Relaxed point defects in MgGa2O4 (P4122)

Each is one defect in a periodic cell, named by the atoms that it adds and removes. Nearby atoms may have rearranged, and its site needn't be the most stable one. Unless it was free, the lattice is the bulk crystal's, which may come from another functional.

One O vacancy (Ga32Mg16O63), relaxed in r2SCAN:
111
Lattice="5.8495 5.8495 -8.2638 5.8495 -5.8495 -8.2638 -5.8495 -5.8495 -8.2638" pbc="T T T"
Mg 4.413 -5.843 -22.712
Ga 7.324 -4.372 -21.698
Ga 2.937 -7.244 -20.652
O 4.341 -5.907 -20.665
Ga 4.587 -4.366 -19.498
O 2.848 -7.361 -18.67
Ga 7.262 -2.919 -18.607
O 5.909 -1.517 -18.603
O 2.851 -4.334 -18.503
Ga 4.368 -7.327 -17.562
Ga 4.359 -1.486 -17.561
O 1.51 -8.857 -16.611
O 1.504 -3.002 -16.607
O 7.327 -3.018 -16.629
O 1.508 -5.79 -16.535
O 4.359 -5.778 -16.522
Ga 2.922 -4.429 -16.547
Mg 5.852 -4.413 -16.45
O 4.356 -3.01 -16.444
Ga 1.478 -7.334 -15.498
Ga 1.474 -1.482 -15.498
Ga 7.324 -1.478 -15.494
O 3 -4.34 -14.551
O -0.059 -10.193 -14.477
O -0.065 -7.355 -14.463
Mg -1.441 -5.852 -14.465
Mg 4.405 -5.852 -14.454
O -0.071 -4.341 -14.476
Ga -1.427 -2.923 -14.461
Ga 4.417 -2.925 -14.454
O -0.067 -1.51 -14.457
O 5.782 -1.515 -14.454
Mg 4.419 0.001 -14.461
Ga -1.425 -8.781 -14.444
O 3.001 -7.361 -14.38
O 5.783 -4.343 -14.441
O 2.999 -1.508 -14.379
O 8.846 -1.513 -14.386
Ga 1.473 -4.369 -13.436
Ga 7.345 1.482 -13.418
O -1.515 -8.687 -12.489
O -1.512 -2.848 -12.481
O 4.337 -2.847 -12.477
Ga -2.916 -7.288 -12.395
Mg -0.013 -7.284 -12.406
Ga 2.922 -7.267 -12.399
O -1.511 -5.906 -12.408
O 1.503 -5.913 -12.391
O 4.337 -5.915 -12.399
Mg -0.012 -1.426 -12.398
Ga 2.923 -1.428 -12.4
Mg 5.852 -1.434 -12.393
O 1.506 -0.058 -12.373
O 4.334 -0.066 -12.403
O 7.348 -0.066 -12.39
O 1.504 -8.699 -12.314
O 1.504 -2.846 -12.316
O 7.365 -2.841 -12.308
Ga -1.487 -4.368 -11.366
Ga 4.368 -4.369 -11.36
Ga 4.366 1.481 -11.37
O -3.005 -7.353 -10.409
O 2.837 -7.37 -10.413
O 2.855 -1.524 -10.414
Mg 1.43 -5.85 -10.334
O 0.058 -4.342 -10.323
O 5.911 -4.341 -10.323
Ga 1.418 -2.936 -10.335
Ga 7.274 -2.923 -10.329
O 0.069 -1.498 -10.335
O 5.916 -1.507 -10.336
Mg 1.473 -0.04 -10.331
Mg 7.296 0.009 -10.335
O 2.809 1.501 -10.259
O 5.9 1.506 -10.323
Ga 7.287 2.912 -10.335
O 5.912 4.334 -10.337
O -3.004 -4.342 -10.245
O 2.843 -4.346 -10.248
Ga 4.378 -1.491 -9.293
Ga 4.37 4.368 -9.3
O 1.505 -3.002 -8.354
O -4.341 -5.787 -8.272
O -1.508 -5.791 -8.255
O 1.504 -5.792 -8.278
O 4.338 -5.791 -8.257
Ga -2.926 -4.431 -8.264
Mg -0.001 -4.418 -8.262
Ga 2.925 -4.431 -8.263
Mg 5.848 -4.419 -8.264
O 1.483 0.073 -8.298
O 4.326 0.064 -8.266
Ga 2.921 1.421 -8.266
Mg 5.847 1.432 -8.268
O -1.508 -3.002 -8.181
O 4.339 -3.008 -8.177
O 4.323 2.841 -8.188
Ga 1.473 -1.484 -7.236
O -2.846 -4.342 -6.279
O 2.998 -4.342 -6.291
O 2.99 1.509 -6.29
O -0.058 -4.34 -6.202
Ga -1.418 -2.927 -6.198
O -0.068 -1.504 -6.193
O 2.991 -1.502 -6.129
Ga 1.488 1.481 -5.144
O -1.516 -2.846 -4.215
O 1.5 -2.843 -4.051
Mg 0.002 -1.434 -4.13
O 1.513 -0.068 -4.119
Mg 1.432 -0.005 -2.065
